Relaxed structures from a DFT study of P on Ga's site in GaAlAs2 (P-4m2)

They can include metastable forms and reference structures, such as a clean host or a free molecule. Learned potentials proposed many of the starting structures, and made any amorphous part.

A periodic cell (Al12As24Ga11P, charge +2), relaxed in r2SCAN:
48
Lattice="-4.0142 -8.0284 -5.6691 4.0142 -8.0284 5.6691 -8.0284 4.0142 5.6691" pbc="T T T"
Al -6.07 -6.071 -2.831
As -2.051 -4.054 -1.46
As -6.039 -4.038 -1.461
As -2.026 -12.004 -1.436
As -6.024 -8.033 -1.398
As -2.021 -8.037 -1.379
Ga -4.024 -12.019 -0.001
Ga -4.034 -8.043 0.043
Ga -8.012 -4.034 0.042
Ga -4.045 -4.042 -0.009
As -0.011 -14.112 1.357
As 0.013 -10.043 1.448
As -8.012 -6.037 1.424
As -4.004 -6.024 1.425
As 0.018 -6.017 1.445
As -8.009 -2.005 1.401
As -4.029 -2.037 1.411
As -0.008 -1.952 1.356
As -4.025 -10.058 1.46
Al -6.063 -9.996 2.832
Al -2.004 -10.037 2.843
Al -9.996 -5.969 2.831
Al -6.002 -6.009 2.832
Al -1.999 -6.009 2.831
Al -9.994 -2.075 2.824
Al -6.023 -2.024 2.837
Al -2.05 -1.964 2.83
As -5.984 -8.013 4.237
As -1.959 -8.02 4.23
As -6.021 -4.018 4.243
As -1.977 -3.99 4.208
As -6.019 -0.013 4.233
As -6.082 -12.039 4.292
As 2.045 -8.018 4.296
Ga -8.005 -7.994 5.604
Ga -3.999 -3.998 5.625
Ga -8.04 -0.038 5.603
Ga -3.975 -8.026 5.655
P 4.006 -8.027 5.657
Ga -8.009 -4.016 5.678
Ga -4.026 0.003 5.666
Ga -0.025 -8.022 5.752
As -4.008 -6.004 7.047
As -0.033 -5.98 7.109
As -4.011 -2.011 7.061
Al -5.974 -6.056 8.495
Al -2.061 -6.052 8.503
Al -5.973 -1.956 8.498

A periodic cell (Al12As24Ga11P), relaxed in r2SCAN:
48
Lattice="-4.0142 -8.0284 -5.6691 4.0142 -8.0284 5.6691 -8.0284 4.0142 5.6691" pbc="T T T"
Al -5.942 -5.961 -2.858
Al -2.123 -5.985 -2.858
As -1.999 -11.99 -1.424
As -6.013 -7.979 -1.428
As -2.02 -7.997 -1.417
As -6.063 -3.982 -1.403
As -2.022 -4.021 -1.401
Ga -4.004 -12.03 0.008
Ga -0.007 -8.076 0.013
Ga -8.02 -8.008 -0.016
Ga -4.02 -8.036 0.02
Ga -0.011 -4.132 0.016
Ga -4.035 -4.014 0.004
Ga -0.001 -12.096 0.093
Ga -8.033 -3.979 0.083
As -0.022 -14.168 1.34
As 0.013 -10.055 1.445
As -8.014 -6.016 1.429
As -4.006 -6.019 1.437
As -0.006 -2.056 1.362
As -4.039 -2.01 1.435
As -4.015 -10.038 1.464
As 0.024 -6.101 1.469
As -8.065 -1.964 1.465
Al -6.056 -9.973 2.847
Al -10.013 -5.968 2.83
Al -1.997 -6.004 2.85
Al -2.032 -1.937 2.823
Al -1.986 -10.012 2.859
Al -6.008 -6.01 2.853
Al -6.045 -1.993 2.85
As -6.034 -12.036 4.246
As -6.033 -4.001 4.247
As -1.975 -3.966 4.217
As -6.031 -8 4.272
As -1.968 -8.004 4.263
As 2.017 -8.017 4.255
As -6.026 0.005 4.256
P -8.031 2.94 4.87
Ga -4.003 -3.991 5.631
Ga -3.999 -8.022 5.663
Ga 0.007 -8.008 5.751
As -3.991 -5.991 7.048
As 0.023 -5.994 7.118
As -4.004 -1.991 7.068
Al -5.978 -6.028 8.51
Al -2.011 -6.025 8.49
Al -5.969 -1.947 8.515

A periodic cell (Al12As24Ga11P, charge -2), relaxed in r2SCAN:
48
Lattice="-4.0142 -8.0284 -5.6691 4.0142 -8.0284 5.6691 -8.0284 4.0142 5.6691" pbc="T T T"
Al -5.943 -5.953 -2.881
Al -2.115 -5.96 -2.888
Al -2.055 -10.037 -2.818
As -1.983 -7.978 -1.475
As -2.001 -12.025 -1.384
As -6.023 -7.971 -1.43
As -6.003 -3.976 -1.404
As -2.001 -4.024 -1.39
Ga -3.973 -7.972 -0.05
Ga -0.008 -8.062 0.024
Ga -8.028 -7.978 0.001
Ga -4 -3.975 0.018
Ga -8.017 -3.921 -0.003
Ga -0.02 -12.111 0.113
Ga -4.019 -12.036 0.051
Ga -0.018 -4.076 0.057
As -0.017 -14.199 1.303
As 0.025 -10.05 1.434
As -3.967 -9.95 1.38
As -8.064 -5.958 1.417
As -4.016 -5.989 1.435
As -8.053 -1.931 1.443
As 0.015 -6.088 1.46
As -0.093 -2.191 1.536
As -4.032 -1.975 1.451
Al -1.981 -10.002 2.843
Al -5.962 -9.896 2.781
Al -6.045 -5.963 2.843
Al 2.032 -10.031 2.889
Al -2.003 -5.994 2.859
Al 2.032 -6.004 2.887
Al -2.055 -2.007 2.912
Al -6.045 -1.943 2.855
As -5.833 -11.878 4.076
As 1.993 -8.036 4.243
As -6.049 -7.955 4.257
As -1.986 -8.001 4.264
As -6.031 -3.96 4.255
As -2.042 -4.005 4.312
As -6.042 0.045 4.283
P -7.929 3.293 5.209
Ga -4.014 -7.978 5.648
Ga 0.037 -7.967 5.725
Ga -4.038 -3.993 5.72
As -4.031 -6.002 7.106
As -4.007 -1.951 7.104
As -0.034 -6 7.166
Al -2.089 -5.932 8.601

A periodic cell (Al12As24Ga11P, charge +1, atomic moments summing to 0.5 μB), relaxed in r2SCAN:
48
Lattice="-4.0142 -8.0284 -5.6691 4.0142 -8.0284 5.6691 -8.0284 4.0142 5.6691" pbc="T T T"
P -4.005 -8.025 -5.655
Al -6.048 -6.03 -2.831
As -2.019 -12.021 -1.423
As -6.014 -8.03 -1.43
As -2.013 -8.032 -1.422
As -6.041 -4.02 -1.432
As -2.028 -4.034 -1.435
Ga -4.023 -12.028 0.005
Ga -4.017 -8.036 0.01
Ga -8.03 -4.024 0.031
Ga -4.031 -4.028 -0.003
As -0.022 -14.013 1.386
As -4.019 -10.04 1.44
As 0.017 -10.021 1.443
As -8.025 -6.037 1.419
As -4.005 -6.027 1.418
As 0.019 -6.042 1.444
As -8.029 -2 1.411
As -4.023 -2.024 1.418
As -0.015 -2.042 1.38
Al -6.046 -10.008 2.826
Al -2.003 -10.037 2.839
Al -10.027 -6.005 2.824
Al -6.01 -6.014 2.825
Al -2.001 -6.016 2.833
Al -10.029 -2.028 2.823
Al -6.027 -2.019 2.83
Al -2.028 -1.998 2.831
As -6.047 -12.046 4.243
As -6.006 -8.016 4.235
As -1.972 -8.025 4.237
As -6.02 -4.018 4.237
As -1.996 -4.006 4.233
As -6.026 -0.016 4.236
As 2.046 -8.021 4.276
Ga -8.018 -7.978 5.635
Ga -4.009 -4.01 5.649
Ga -8.036 -0.056 5.636
Ga -4.015 0.003 5.649
Ga -3.993 -8.031 5.65
Ga -0.001 -8.025 5.721
Ga -8.016 -4.015 5.668
As -4.014 -6.022 7.062
As -0.02 -5.998 7.105
As -4.01 -2.003 7.063
Al -2.044 -6.05 8.499
Al -5.984 -6.043 8.505
Al -5.979 -1.975 8.505

A periodic cell (Al12As24Ga11P), relaxed in r2SCAN:
48
Lattice="-4.0142 -8.0284 -5.6691 4.0142 -8.0284 5.6691 -8.0284 4.0142 5.6691" pbc="T T T"
Al -6.005 -5.982 -2.852
As -5.989 -8.016 -1.478
As -1.976 -8.016 -1.48
As -1.979 -12.027 -1.435
As -6.01 -3.993 -1.431
As -1.981 -4.01 -1.436
Ga -3.978 -8.011 -0.052
Ga -3.99 -12.024 -0.013
Ga -7.996 -8.021 -0.047
P -11.975 -4.004 0.015
Ga -8.02 -4.006 -0.017
Ga -3.99 -4.008 -0.017
As -0.005 -13.912 1.403
As -3.978 -10.005 1.386
As 0.046 -9.994 1.417
As -8.013 -6.022 1.386
As -3.98 -6.019 1.392
As 0.047 -6.046 1.411
As -0.005 -2.121 1.407
As -8.018 -1.997 1.394
As -3.995 -2.004 1.398
Al -5.993 -10.001 2.783
Al -1.975 -10.024 2.813
Al -10.025 -6.027 2.799
Al -5.995 -6.013 2.795
Al -1.971 -6.011 2.811
Al -10.028 -1.977 2.8
Al -6.004 -2.002 2.804
Al -1.996 -2.022 2.817
As -5.975 -12.034 4.145
As -5.996 -8.011 4.212
As -1.959 -8.019 4.222
As 2.077 -8.018 4.24
As -5.996 -4.009 4.207
As -1.986 -4.014 4.236
As -6.004 -0.003 4.216
Ga -8.002 -7.955 5.644
Ga -3.981 -8.029 5.63
Ga -7.995 -4.007 5.643
Ga -3.994 -4.014 5.646
Ga -8.006 -0.049 5.645
Ga 0.048 -8.016 5.673
As -3.985 -1.995 7.048
As -3.996 -6.027 7.051
As 0.024 -6.005 7.073
Al -5.966 -6.027 8.492
Al -1.995 -6.038 8.46
Al -5.962 -1.983 8.49

A periodic cell (Al12As24Ga11P, charge -1, atomic moments summing to 0.5 μB), relaxed in r2SCAN:
48
Lattice="-4.0142 -8.0284 -5.6691 4.0142 -8.0284 5.6691 -8.0284 4.0142 5.6691" pbc="T T T"
Al -5.998 -6.058 -2.894
As -1.981 -8.034 -1.456
As -6.017 -4.044 -1.46
As -1.975 -12.019 -1.438
As -5.995 -8.052 -1.441
As -1.979 -4.047 -1.436
Ga -8.079 -4.018 -0.112
Ga -3.99 -8.048 -0.02
Ga -4.012 -4.035 -0.04
P -0.857 -0.004 0.719
As 0.016 -13.894 1.398
As -3.974 -10.051 1.392
As 0.069 -10.002 1.439
As 0.073 -6.063 1.44
As -8 -6.015 1.37
As -3.975 -6.03 1.385
As 0.007 -2.16 1.394
As -8.006 -2.032 1.384
As -4.006 -2.041 1.382
Al -1.976 -10.065 2.813
Al -10.002 -6.02 2.783
Al -5.991 -6.024 2.784
Al -1.976 -6.028 2.816
Al -10.007 -2.015 2.787
Al -6 -2.026 2.795
Al -1.991 -2.016 2.789
Al -5.957 -10.131 2.859
As -5.985 -8.03 4.181
As -2.036 -8.045 4.204
As -5.997 -4.028 4.217
As -2.004 -4.026 4.226
As -5.966 -0.018 4.195
As -6.15 -12.053 4.316
As 1.999 -8.035 4.314
Ga -7.969 -7.941 5.615
Ga 0.014 -4.026 5.645
Ga -7.968 -0.095 5.613
Ga -4.019 -8.038 5.657
Ga -0.061 -8.044 5.655
Ga -7.987 -4.018 5.66
Ga -3.998 -4.036 5.665
Ga -3.983 -0.031 5.67
As -3.974 -6.037 7.086
As 0.005 -6.032 7.059
As -3.961 -2.033 7.09
Al -5.939 -6.037 8.534
Al -1.961 -5.948 8.531
Al -5.929 -2.005 8.534

A periodic cell (Al12As24Ga11P, charge -2), relaxed in r2SCAN:
48
Lattice="-4.0142 -8.0284 -5.6691 4.0142 -8.0284 5.6691 -8.0284 4.0142 5.6691" pbc="T T T"
Al -6.016 -5.975 -2.885
Al -2.064 -5.966 -2.894
As -6.03 -7.99 -1.451
As -2.019 -8.009 -1.493
As -1.985 -12.02 -1.392
As -6.064 -3.981 -1.428
As -1.987 -4.034 -1.403
Ga -8.129 -3.977 -0.087
Ga -8.018 -8.022 0.013
Ga -4.01 -8.005 -0.041
Ga -0.009 -8.027 -0.008
Ga -4.031 -3.996 -0.029
P -0.623 -0.086 0.678
As -0.046 -13.805 1.407
As -3.998 -9.995 1.389
As -8.043 -5.984 1.388
As -4.004 -5.995 1.391
As -0.019 -2.321 1.443
As -8.057 -1.994 1.406
As -4.042 -2 1.389
As 0.05 -9.954 1.463
As 0.057 -6.094 1.466
Al -1.997 -1.924 2.74
Al -2.003 -10.009 2.823
Al -10.053 -6.056 2.799
Al -6.023 -5.999 2.794
Al -2.001 -5.963 2.829
Al -6.033 -2 2.799
Al -5.978 -10.102 2.857
As -6.018 -8.001 4.196
As -2.058 -7.987 4.221
As -6.031 -4.001 4.228
As -2.051 -3.949 4.237
As -5.989 0.004 4.197
As -6.195 -12.009 4.32
As 2.007 -8.048 4.39
Ga -7.972 -0.154 5.635
Ga -4.045 -8.005 5.668
Ga -0.064 -8.002 5.67
Ga -7.989 -7.892 5.673
Ga -4.026 -4.01 5.694
Ga -0.023 -3.994 5.659
As -4.009 -6.017 7.111
As -0.026 -6.001 7.082
As -4 -1.995 7.11
Al -1.99 -5.908 8.545
Al -5.964 -6.006 8.574
Al -5.946 -2.031 8.592

A periodic cell (Al12As24Ga11P, charge -2), relaxed in r2SCAN:
48
Lattice="-4.0142 -8.0284 -5.6691 4.0142 -8.0284 5.6691 -8.0284 4.0142 5.6691" pbc="T T T"
Al -2.132 -10.088 -2.883
Al -6.013 -6.067 -2.862
Al -2.041 -6.024 -2.846
As -6.015 -8.08 -1.461
As -2.035 -8.058 -1.467
As -2.061 -12.054 -1.41
As -5.978 -4.069 -1.424
As -1.977 -4.022 -1.433
Ga -0.058 -11.949 0.026
Ga -4.019 -8.106 0.01
Ga -0.048 -8.013 -0.009
Ga -3.977 -4.048 -0.018
Ga -7.931 -4.116 0.054
Ga -0.019 -3.934 0.071
As -0.025 -1.864 1.298
As -0.01 -13.921 1.406
As -0.066 -9.977 1.449
As -4.031 -6.061 1.405
As -0.067 -6.008 1.39
As -8.038 -2.068 1.423
As -4 -2.057 1.419
As -4.192 -10.044 1.506
As -8.053 -6.114 1.457
Al -2.114 -10.082 2.823
Al 1.98 -10.053 2.823
Al -6.029 -6.077 2.833
Al -2.04 -6.067 2.844
Al 1.931 -6.031 2.81
Al -6.018 -2.07 2.831
Al -1.927 -2.084 2.787
Al -6.357 -10.148 3.104
As -5.623 -12.236 4.026
As -2.033 -8.089 4.245
As 2.004 -8.038 4.158
As -6.051 -4.071 4.237
As -6.062 -8.029 4.29
As -2.036 -4.063 4.259
As -6.045 -0.089 4.254
P -7.769 -11.381 5.045
Ga 0.051 -8.106 5.616
Ga -4.001 -0.048 5.626
Ga -4.033 -8.079 5.667
Ga -4.037 -4.055 5.668
Ga -0.042 -4.018 5.73
As 0.017 -6.12 7.037
As -4.03 -6.075 7.085
As -4.091 -2.037 7.063
Al -1.979 -6.189 8.445

A periodic cell (Al12As24Ga11P, charge -2, atomic moments summing to 0.9 μB), relaxed in r2SCAN:
48
Lattice="-4.0142 -8.0284 -5.6691 4.0142 -8.0284 5.6691 -8.0284 4.0142 5.6691" pbc="T T T"
Al -6.011 -6.053 -2.863
As -2.015 -12.051 -1.46
As -2.008 -3.971 -1.454
As -6.056 -8.014 -1.367
As -2.026 -8.006 -1.444
As -6.048 -4.015 -1.443
Ga -8.11 -3.992 -0.09
Ga -4.028 -8.02 0.01
Ga -0.012 -8.011 -0.004
Ga -4.026 -3.997 -0.035
Ga -8.049 -8.032 0.056
P -0.81 0.035 1.047
As -4.013 -10.035 1.406
As 0.003 -10.017 1.376
As -8.032 -5.981 1.412
As -4.002 -5.993 1.403
As 0.007 -6.012 1.383
As 0.03 -2.136 1.439
As -8.023 -2.004 1.4
As -4.011 -1.999 1.384
As 0.028 -13.85 1.47
Al -1.999 -10.04 2.812
Al 1.993 -6.075 2.844
Al -10.023 -6.013 2.833
Al -6.015 -6 2.805
Al -1.993 -5.985 2.82
Al -10.012 -1.965 2.83
Al -6.004 -1.994 2.798
Al -1.986 -1.921 2.789
Al -6.006 -10.118 2.869
As -6.003 -8.019 4.191
As -2.02 -8.014 4.207
As -6.031 -3.997 4.225
As -2.027 -3.969 4.222
As -5.991 0.013 4.202
As -6.184 -12.032 4.34
As 2.059 -8.027 4.286
Ga -8.025 -7.964 5.593
Ga 0.017 -8.014 5.611
Ga -0.006 -4.012 5.65
Ga -8.016 -0.03 5.595
Ga -4.016 -8.012 5.657
Ga -4.017 -4.016 5.668
As -4.006 -6.018 7.09
As -0.006 -6.015 7.069
As -4.02 -2.023 7.113
Al -6.029 -5.954 8.487
Al -1.983 -5.92 8.534

A periodic cell (Al24As48Ga23P, charge -2), relaxed in r2SCAN:
96
Lattice="8.0284 0 -11.3381 4.0142 12.0426 -5.6691 8.0284 4.0142 11.3381" pbc="T T T"
As 10.018 8.066 -12.771
As 14.057 12.032 -12.773
As 10.042 12.041 -12.746
Ga 8.076 4.016 -11.367
Ga 12.033 8.031 -11.365
Ga 8.051 8.023 -11.311
Ga 8.053 12.031 -11.305
Ga 12.05 12.034 -11.338
As 8.04 6.004 -9.912
As 12.05 6.027 -9.923
As 8.027 10.034 -9.889
As 12.063 10.027 -9.913
As 16.071 14.032 -9.902
As 8.069 2.15 -9.825
Al 6.043 1.965 -8.536
Al 10.085 2.01 -8.505
Al 6.045 6.001 -8.497
Al 10.046 6.008 -8.502
Al 10.047 10.043 -8.508
Al 14.069 10.027 -8.498
Al 14.051 14.048 -8.506
Al 6.052 10.156 -8.442
As 6.005 3.986 -7.102
As 10.068 4.008 -7.074
As 6.05 8.049 -7.139
As 10.035 8.032 -7.101
As 14.065 8.025 -7.077
As 10.053 12.04 -7.084
As 14.066 12.041 -7.087
As 5.838 12.048 -6.943
Ga 7.956 12.041 -5.773
Ga 8.021 4.008 -5.699
Ga 4.07 7.995 -5.696
Ga 8.023 8.041 -5.679
Ga 12.037 8.021 -5.678
Ga 12.056 12.035 -5.666
Ga 16.077 12.039 -5.663
Ga 4.031 3.994 -5.646
Ga 12.059 4.015 -5.636
As 8.037 2.009 -4.255
As 8.029 6.024 -4.266
As 8.065 10.062 -4.271
As 16.063 14.057 -4.262
As 4.016 2.001 -4.222
As 4.02 6.016 -4.246
As 12.049 6.04 -4.234
As 12.063 10.03 -4.237
As 16.073 10.034 -4.235
As 12.057 14.046 -4.236
As 4.08 9.864 -4.138
Al 18.098 14.107 -2.888
Al 2.04 1.887 -2.776
Al 6.03 1.996 -2.834
Al 2.027 6.039 -2.823
Al 6.028 6.023 -2.837
Al 10.027 6.021 -2.839
Al 14.058 6.011 -2.838
Al 6.091 10.007 -2.824
Al 10.051 10.038 -2.836
Al 14.064 10.03 -2.821
Al 10.044 14.043 -2.837
Al 14.072 14.043 -2.827
As 2.028 3.994 -1.463
As 13.946 4.022 -1.461
As 5.998 4.012 -1.423
As 9.976 4.015 -1.431
As 6.056 8.015 -1.395
As 10.048 8.028 -1.416
As 14.067 8.018 -1.414
As 10.054 12.043 -1.41
As 14.064 12.04 -1.408
Ga 3.993 4.004 0.002
Ga 7.995 4.005 0
Ga 11.991 4.012 -0.037
Ga 8.051 7.999 0.03
Ga 12.056 8.022 0.009
Ga 8.026 12.038 -0.008
Ga 12.064 12.054 0.022
P 15.346 3.985 0.603
As 4.041 1.983 1.401
As 12.043 6.01 1.413
As 8.048 10.035 1.433
As 12.059 10.037 1.433
As 12.075 14.06 1.447
As 8.039 6 1.454
Al 6.021 6.017 2.844
Al 10.056 6.007 2.849
Al 10.05 10.035 2.849
Al 10.048 14.061 2.834
As 6.031 4.01 4.257
As 10.058 4.005 4.266
As 10.046 8.024 4.257
As 10.06 12.049 4.256
Ga 8.04 4.015 5.682
Ga 8.05 8.013 5.689
As 8.06 6.015 7.116

A periodic cell (Al24As48Ga23P, charge +2), relaxed in r2SCAN:
96
Lattice="8.0284 0 -11.3381 4.0142 12.0426 -5.6691 8.0284 4.0142 11.3381" pbc="T T T"
As 10.04 8.048 -12.777
As 10.028 12.043 -12.726
As 14.057 12.05 -12.725
Ga 12.033 8.043 -11.34
Ga 12.044 12.042 -11.31
As 8.033 1.952 -9.964
As 8.033 5.994 -9.925
As 12.045 6.031 -9.93
As 8.013 10.041 -9.89
As 12.03 10.035 -9.907
As 16.065 14.066 -9.891
Al 10.083 1.974 -8.49
Al 10.044 6.011 -8.515
Al 10.028 10.017 -8.489
Al 14.042 10.033 -8.504
Al 14.052 14.043 -8.489
As 6.032 3.993 -7.108
As 10.015 4.002 -7.107
As 6.042 8.001 -7.099
As 10.045 8.004 -7.083
As 14.048 8.029 -7.093
As 9.998 12.04 -7.103
As 14.025 12.035 -7.089
As 5.962 12.044 -7.044
Ga 8.023 3.995 -5.667
Ga 12.044 3.996 -5.687
Ga 8.048 8.005 -5.666
Ga 12.057 8.017 -5.658
Ga 12.014 12.044 -5.668
Ga 16.031 12.034 -5.676
Ga 8.046 12.038 -5.609
As 4.021 6.041 -4.253
As 8.043 6.004 -4.252
As 12.038 10.034 -4.256
As 16.049 10.039 -4.254
As 4.016 10.097 -4.296
As 12.037 14.051 -4.253
As 4.002 1.998 -4.227
As 8.029 2.004 -4.232
As 12.049 5.989 -4.24
As 8.04 10.016 -4.246
As 16.041 14.033 -4.241
Al 14.079 6.06 -2.852
Al 14.042 10.051 -2.851
Al 18.057 10.059 -2.857
Al 6.016 2.017 -2.826
Al 6.034 6.029 -2.848
Al 10.045 6.022 -2.829
Al 10.049 10.036 -2.83
Al 6.067 10.076 -2.819
Al 10.048 14.048 -2.828
Al 14.029 14.048 -2.831
Al 18.018 14.09 -2.823
As 2.035 4.04 -1.432
As 6.039 4.029 -1.428
As 10.068 4.015 -1.421
As 14.104 4.013 -1.373
As 5.992 8.043 -1.448
As 10.032 8.032 -1.425
As 14.034 8.042 -1.433
As 10.039 12.041 -1.421
As 14.047 12.043 -1.425
Ga 16.063 8.048 -0.075
Ga 4.042 4.029 -0.002
Ga 8.046 4.018 0.004
P 16.053 4.016 -0.003
Ga 8.015 8.043 -0.021
Ga 12.029 8.036 -0.004
Ga 8.056 12.049 0.023
Ga 12.042 12.029 -0.01
Ga 16.044 12.045 -0.004
Ga 12.022 4.014 0.069
As 4.027 2.02 1.42
As 8.014 6.033 1.403
As 12.022 6.037 1.429
As 8.018 10.034 1.417
As 12.032 10.033 1.417
As 12.04 14.048 1.399
Al 6.019 6.028 2.827
Al 10.005 6.028 2.833
Al 14.003 5.98 2.844
Al 10.024 10.021 2.822
Al 14.043 10.011 2.812
Al 10.069 14.006 2.826
Al 14.01 14 2.826
As 6.018 4.018 4.235
As 10.025 4.017 4.238
As 10.03 8.029 4.245
As 10.018 12.027 4.245
Ga 8.021 4.017 5.65
Ga 12.046 12.019 5.603
Ga 12.012 4.011 5.678
Ga 8.021 8.044 5.656
Ga 12.031 8.026 5.66
As 8.027 6.025 7.068
Al 9.999 6.071 8.491

A periodic cell (Al24As48Ga23P), relaxed in r2SCAN:
96
Lattice="8.0284 0 -11.3381 4.0142 12.0426 -5.6691 8.0284 4.0142 11.3381" pbc="T T T"
Al 10.029 6.019 -14.157
As 10.05 8.064 -12.796
As 10.033 12.095 -12.769
As 14.029 12.093 -12.778
Ga 8.042 8.035 -11.35
Ga 12.033 8.047 -11.341
Ga 8.029 12.036 -11.339
Ga 12.034 12.051 -11.341
Ga 8.028 3.945 -11.211
As 8.027 1.842 -10.026
As 8.036 6.041 -9.917
As 12.034 6.036 -9.923
As 8.031 10.028 -9.923
As 12.03 10.05 -9.91
As 16.055 14.042 -9.922
Al 6.137 2.057 -8.543
Al 9.913 2.065 -8.539
Al 6.034 6.02 -8.5
Al 10.031 6.036 -8.494
Al 10.024 10.043 -8.493
Al 14.04 10.044 -8.506
As 6.014 4.022 -7.073
As 10.036 4.037 -7.073
As 6.019 8.017 -7.084
As 10.046 8.039 -7.075
As 14.046 8.038 -7.09
As 6.02 12.037 -7.094
As 14.027 12.048 -7.088
As 9.992 12.059 -7.082
Ga 4.009 3.978 -5.659
Ga 8.025 4.031 -5.662
Ga 12.039 4.02 -5.66
Ga 8.029 8.022 -5.673
Ga 12.016 12.049 -5.662
Ga 16.042 12.031 -5.678
Ga 12.053 8.026 -5.647
Ga 8.023 12.073 -5.588
As 4.004 10.018 -4.308
As 3.986 1.978 -4.214
As 8.024 2.017 -4.24
As 4.009 5.963 -4.22
As 8.036 6.031 -4.229
As 12.068 6.014 -4.21
As 8.038 10.031 -4.244
As 12.047 10.041 -4.239
As 16.055 10.04 -4.239
As 16.035 14.04 -4.246
As 12.03 14.057 -4.241
Al 6.037 10.1 -2.851
Al 6.015 2.023 -2.828
Al 10.039 2.011 -2.835
Al 6.025 6.027 -2.826
Al 10.046 6.035 -2.82
Al 14.095 6.08 -2.814
Al 10.043 10.044 -2.827
Al 14.053 10.033 -2.821
Al 14.033 14.053 -2.825
Al 18.032 14.116 -2.845
As 5.993 8.065 -1.453
As 1.973 4.036 -1.378
As 6.031 4.026 -1.408
As 10.069 4.022 -1.415
As 14.044 4.013 -1.421
As 10.036 8.042 -1.414
As 14.08 8.052 -1.377
As 14.055 12.044 -1.423
As 10.024 12.052 -1.425
Ga 4.008 4.018 0
Ga 8.044 4.021 0.007
Ga 8.011 8.048 -0.019
Ga 12.047 8.031 0.005
Ga 8.005 12.05 -0.017
Ga 12.039 12.032 -0.016
Ga 12.036 4.038 0.078
As 8.024 6.039 1.412
As 8.016 10.044 1.413
As 12.046 10.04 1.426
As 12.041 14.047 1.386
As 3.971 2.043 1.464
As 12.077 6.051 1.461
Al 6.002 2.021 2.837
Al 6.014 6.035 2.825
Al 10.038 6.035 2.826
Al 10.028 10.028 2.823
Al 10.05 14.029 2.822
Al 14.037 14.026 2.815
As 6.011 4.031 4.243
As 10.037 4.027 4.24
As 10.034 8.029 4.249
As 10.022 12.024 4.246
P 12.036 14.993 4.872
Ga 8.024 4.013 5.646
Ga 8.025 8.046 5.662
Ga 12.032 11.947 5.675
As 8.026 6.027 7.07
Al 9.987 6.078 8.521

A periodic cell (Al24As48Ga23P, charge -1, atomic moments summing to 0.5 μB), relaxed in r2SCAN:
96
Lattice="8.0284 0 -11.3381 4.0142 12.0426 -5.6691 8.0284 4.0142 11.3381" pbc="T T T"
As 10.017 8.033 -12.765
As 10.039 12.039 -12.757
As 14.054 12.047 -12.761
Ga 8.06 4.047 -11.378
Ga 12.035 8.029 -11.361
Ga 8.038 8.034 -11.322
Ga 8.051 12.044 -11.319
Ga 12.038 12.038 -11.34
As 8.061 2.121 -9.867
As 8.036 6.022 -9.914
As 12.047 6.025 -9.927
As 8.033 10.036 -9.91
As 12.057 10.026 -9.922
As 16.075 14.051 -9.901
Al 10.088 2.007 -8.511
Al 6.031 6.013 -8.5
Al 10.047 6.02 -8.504
Al 10.047 10.043 -8.512
Al 14.06 10.029 -8.505
Al 6.06 10.152 -8.45
As 6.002 4.001 -7.102
As 10.055 4.012 -7.087
As 10.045 8.032 -7.095
As 14.06 8.027 -7.082
As 6.041 8.052 -7.136
As 10.05 12.045 -7.095
As 14.064 12.041 -7.096
As 5.85 12.045 -6.968
Ga 7.953 12.039 -5.785
Ga 4.025 4.011 -5.657
Ga 8.02 4.013 -5.697
Ga 12.059 4.016 -5.656
Ga 4.051 8.001 -5.713
Ga 8.023 8.04 -5.684
Ga 12.047 8.025 -5.664
Ga 12.048 12.05 -5.681
Ga 16.061 12.043 -5.662
As 8.04 2.01 -4.263
As 4.022 6.025 -4.25
As 8.034 6.025 -4.271
As 12.049 10.042 -4.252
As 8.049 10.061 -4.283
As 16.044 14.052 -4.251
As 4.016 2.011 -4.242
As 12.061 6.021 -4.228
As 4.036 9.934 -4.206
As 16.063 10.033 -4.245
As 12.043 14.053 -4.245
Al 18.068 14.063 -2.853
Al 2.043 1.895 -2.781
Al 6.031 2 -2.848
Al 10.036 2.008 -2.84
Al 2.018 6.026 -2.834
Al 6.032 6.024 -2.845
Al 10.03 6.026 -2.842
Al 14.084 6.031 -2.824
Al 6.066 10.047 -2.848
Al 10.034 10.043 -2.848
Al 14.053 10.045 -2.835
Al 14.05 14.048 -2.828
As 2.02 3.994 -1.462
As 5.997 4.013 -1.433
As 9.976 4.018 -1.436
As 13.976 4.014 -1.426
As 6.029 8.035 -1.433
As 10.037 8.035 -1.426
As 14.054 8.041 -1.42
As 10.045 12.045 -1.421
As 14.055 12.043 -1.411
Ga 3.994 4.007 -0.003
Ga 7.99 4.014 -0.006
Ga 11.972 4.012 -0.02
Ga 8.027 8.021 -0.001
Ga 12.039 8.028 0.004
Ga 8.034 12.05 -0.002
Ga 12.05 12.056 0.014
P 15.173 4.022 0.681
As 4.035 1.979 1.385
As 8.029 6.016 1.426
As 12.026 6.016 1.414
As 8.038 10.036 1.418
As 12.049 10.038 1.423
As 12.082 14.058 1.439
Al 6.016 2.007 2.825
Al 6.02 6.024 2.835
Al 10.036 6.023 2.843
Al 14.055 5.995 2.805
Al 10.042 10.032 2.835
Al 10.071 14.045 2.838
As 6.031 4.015 4.247
As 10.043 12.039 4.247
As 10.05 4.014 4.256
As 10.041 8.031 4.255
Ga 8.035 4.016 5.678
Ga 8.042 8.014 5.685
As 8.064 6.013 7.111
